Relaxed crystal structures

RbCeCuSe3 (Cmcm), relaxed in r2SCAN+rVV10:
{"group": "Cmcm", "cell": {"a": 4.15, "b": 14.789, "c": 10.767}, "sites": [["Rb", "4c", 0, 0.2571, 0.25], ["Ce", "4a", 0, 0, 0], ["Cu", "4c", 0, 0.5346, 0.25], ["Se", "4c", 0, 0.9398, 0.25], ["Se", "8f", 0, 0.3752, 0.5626]]}

KCuHfS3 (Cmcm), relaxed in r2SCAN+rVV10:
{"group": "Cmcm", "cell": {"a": 3.706, "b": 13.892, "c": 9.708}, "sites": [["K", "4c", 0, 0.2556, 0.25], ["Cu", "4c", 0, 0.5368, 0.25], ["Hf", "4a", 0, 0, 0], ["S", "4c", 0, 0.9372, 0.25], ["S", "8f", 0, 0.3772, 0.5511]]}
